Relaxed structures: F-43m CdS(100) on Pnnm OsP2(101)

2 cells of CdS(100) on 1 of OsP2(101), with [001] along [10-1]; the film is strained by +0.6% and +0.2% in the plane and −0.5% along its normal. The learned potential PET-MAD placed the film on the substrate, for up to three pairs of terminations. DFT then relaxed up to 6 Å on each side of the interface, with the rest of the substrate held and the rest of the film rigid, and the same atoms of each slab alone.

The strained slab of F-43m CdS(100) alone (16 Cd and 16 S atoms), relaxed in r2SCAN+rVV10:
32
Lattice="5.8719 0 0 0 5.8946 0 0 0 38.4" pbc="T T F"
S 4.705 5.702 7.317
Cd 5.73 1.052 9.067
Cd 3.458 4.663 9.058
S 4.603 2.844 10.457
S 1.675 5.798 10.461
Cd 3.134 1.378 11.927
Cd 0.226 4.295 11.918
S 1.681 2.842 13.368
S 4.617 5.789 13.368
Cd 0.214 1.368 14.826
Cd 3.15 4.315 14.826
S 4.617 2.842 16.283
S 1.681 5.789 16.283
Cd 3.15 1.368 17.741
Cd 0.214 4.315 17.741
S 1.681 2.842 19.198
S 4.617 5.789 19.198
Cd 0.214 1.368 20.656
Cd 3.15 4.315 20.656
S 4.617 2.842 22.113
S 1.681 5.789 22.113
Cd 3.15 1.368 23.571
Cd 0.214 4.315 23.571
S 1.681 2.842 25.028
S 4.617 5.789 25.028
Cd 0.195 1.353 26.482
Cd 3.157 4.333 26.471
S 4.624 2.863 27.937
S 1.7 5.804 27.943
Cd 2.844 1.736 29.34
Cd 0.571 4.015 29.334
S 1.576 2.748 31.083

The interface (16 Cd, 18 Os, 36 P and 16 S atoms), relaxed in r2SCAN+rVV10:
86
Lattice="5.8719 0 0 0 5.8946 0 0 0 57.6" pbc="T T F"
P 5.146 3.721 6.922
P 2.208 5.129 6.917
Os 2.994 3.022 7.326
Os 0.06 5.828 7.328
P 3.725 0.76 7.433
P 0.787 2.197 7.432
P 3.655 3.693 9.354
P 0.72 5.153 9.355
Os 4.367 0.008 9.773
Os 1.428 2.942 9.771
P 2.166 0.752 10.164
P 5.098 2.198 10.165
P 2.19 3.696 11.863
P 5.126 5.146 11.863
Os 2.907 0 12.276
Os 5.843 2.947 12.276
P 0.689 0.748 12.69
P 3.625 2.199 12.69
P 0.727 3.696 14.403
P 3.663 5.146 14.403
Os 1.444 0 14.816
Os 4.38 2.947 14.816
P 5.098 0.748 15.229
P 2.162 2.199 15.229
P 5.136 3.696 16.943
P 2.2 5.146 16.943
Os 5.853 0 17.356
Os 2.917 2.947 17.356
P 3.634 0.748 17.769
P 0.698 2.199 17.769
P 3.672 3.696 19.483
P 0.736 5.146 19.483
Os 4.39 0 19.896
Os 1.454 2.947 19.896
P 2.171 0.748 20.309
P 5.107 2.199 20.309
P 2.209 3.696 22.023
P 5.145 5.146 22.023
Os 2.926 0 22.436
Os 5.862 2.947 22.436
P 0.708 0.748 22.849
P 3.644 2.199 22.849
P 3.677 5.138 24.546
P 0.73 3.699 24.577
Os 4.397 2.958 24.95
Os 1.459 5.886 25.006
P 5.122 0.757 25.379
P 2.163 2.211 25.387
P 5.137 3.681 27.165
P 2.17 5.088 27.194
Os 2.965 2.862 27.423
Os 5.851 0.011 27.516
P 3.692 0.739 27.629
P 0.699 2.212 27.918
Cd 1.15 3.614 29.916
S 3.483 2.663 30.061
S 0.106 5.804 30.053
Cd 1.82 1.2 31.394
Cd 4.586 4.268 31.613
S 0.339 2.766 32.962
S 3.19 5.766 33.029
Cd 4.699 1.317 34.446
Cd 1.763 4.264 34.446
S 3.231 2.79 35.904
S 0.295 5.738 35.904
Cd 1.763 1.317 37.361
Cd 4.699 4.264 37.361
S 0.295 2.79 38.819
S 3.231 5.738 38.819
Cd 4.699 1.317 40.276
Cd 1.763 4.264 40.276
S 3.231 2.79 41.734
S 0.295 5.738 41.734
Cd 1.763 1.317 43.191
Cd 4.699 4.264 43.191
S 0.295 2.79 44.649
S 3.231 5.738 44.649
Cd 4.699 1.317 46.106
Cd 1.763 4.264 46.106
S 3.243 2.785 47.548
S 0.288 5.748 47.547
Cd 1.762 1.32 49.022
Cd 4.696 4.272 49.027
S 0.475 2.974 50.501
S 3.06 5.575 50.508
Cd 4.705 1.327 50.701

The strained slab of F-43m CdS(100) alone (16 Cd and 16 S atoms), relaxed in r2SCAN+rVV10:
32
Lattice="5.8719 0 0 0 5.8946 0 0 0 34.56" pbc="T T F"
Cd 1.798 4.235 6.858
S 3.444 2.591 7.045
S 0.159 5.884 7.05
Cd 1.802 1.292 8.527
Cd 4.735 4.237 8.531
S 0.343 2.774 10.006
S 3.259 5.706 10.006
Cd 4.737 1.293 11.447
Cd 1.801 4.24 11.447
S 3.269 2.767 12.905
S 0.333 5.714 12.905
Cd 1.801 1.293 14.363
Cd 4.737 4.24 14.363
S 0.333 2.767 15.82
S 3.269 5.714 15.82
Cd 4.737 1.293 17.277
Cd 1.801 4.24 17.277
S 3.269 2.767 18.735
S 0.333 5.714 18.735
Cd 1.801 1.293 20.192
Cd 4.737 4.24 20.192
S 0.333 2.767 21.65
S 3.269 5.714 21.65
Cd 4.737 1.293 23.108
Cd 1.801 4.24 23.108
S 3.281 2.761 24.549
S 0.326 5.724 24.548
Cd 1.8 1.297 26.023
Cd 4.734 4.248 26.028
S 0.512 2.95 27.502
S 3.098 5.552 27.51
Cd 4.742 1.304 27.702
